Relaxed structures from a DFT study of the aqueous cleavage of the Si-O bond of Si(CH3)(OH)2-OSiH3 (a cluster model of a low-k organosilicate) by acid hydrolysis with H3O⁺; 3 further explicit waters

They can include metastable forms and fragments. Learned potentials proposed many of the starting structures.

The reactants' complex (1 C, 17 H, 7 O and 2 Si atoms, charge +1, singlet), relaxed in B3LYP-D4 in a continuum of water:
27
pbc="F F F"
C 0.768 1.822 2.527
Si 0.155 0.534 1.372
O -1.161 1.06 0.488
O 1.301 0.197 0.247
O -0.28 -0.816 2.178
Si -1.125 -2.23 2.226
O -0.876 -0.909 -3.044
O 1.575 1.939 -1.901
O 0.941 -2.007 -1.295
O -0.93 1.443 -2.093
H -0.03 2.128 3.223
H 1.101 2.712 1.97
H 1.616 1.443 3.119
H -1.975 1.324 0.944
H 1.204 -0.624 -0.302
H -0.909 -2.846 3.554
H -2.568 -1.963 2.019
H -0.637 -3.144 1.163
H -0.262 -1.394 -2.439
H -0.959 0.489 -2.507
H -1.724 -1.377 -2.992
H 1.669 1.405 -1.077
H 1.809 2.848 -1.654
H 0.619 -2.762 -0.774
H 1.748 -2.326 -1.73
H -1.128 1.324 -1.11
H 0.058 1.73 -2.112

The products' complex (1 C, 17 H, 7 O and 2 Si atoms, charge +1, singlet), relaxed in B3LYP-D4 in a continuum of water:
27
pbc="F F F"
C -0.031 3.14 -1.621
Si 0.051 1.638 -0.567
O -1.375 0.81 -0.498
O 0.464 1.958 0.997
O 0.793 -2.084 -0.722
Si -0.142 -2.883 -1.848
O 1.712 0.054 2.542
O 0.251 -1.907 1.818
O 1.167 0.537 -1.097
O -2.075 -0.9 1.54
H -0.735 3.874 -1.195
H -0.372 2.881 -2.636
H 0.96 3.615 -1.698
H -1.824 0.558 -1.32
H 0.021 2.672 1.481
H 0.62 -3.078 -3.105
H -1.375 -2.11 -2.138
H -0.48 -4.189 -1.241
H 0.503 -2.059 0.847
H 1.298 0.811 2.063
H 1.641 0.268 3.486
H 0.857 -1.142 2.159
H -0.707 -1.521 1.78
H 2.08 0.815 -1.273
H 0.999 -1.126 -0.895
H -1.902 -0.233 0.833
H -2.399 -0.397 2.304

An intermediate (1 C, 17 H, 7 O and 2 Si atoms, charge +1, singlet), relaxed in B3LYP-D4 in a continuum of water:
27
pbc="F F F"
C -0.151 2.14 0.347
Si -0.331 0.435 -0.354
O -0.18 0.095 -1.966
O -0.702 -0.82 0.681
O 1.468 0.039 -0.213
Si 2.508 -0.471 -1.456
O 0.575 -1.321 3.091
O -3.623 -1.251 -1.692
O 2.497 0.183 2.03
O -2.263 0.737 -0.702
H 0.352 2.783 -0.393
H -1.108 2.61 0.616
H 0.488 2.11 1.243
H -0.931 0.245 -2.558
H -1.644 -0.976 0.845
H 2.042 -1.752 -2.018
H 3.807 -0.653 -0.771
H 2.619 0.578 -2.487
H 1.862 -0.365 2.574
H 0.808 -2.258 3.171
H 0.077 -1.246 2.243
H -3.836 -1.126 -2.631
H -3.103 -2.071 -1.662
H 2.457 1.083 2.393
H 1.916 0.139 0.763
H -2.81 -0.025 -1.086
H -2.793 1.158 -0.005
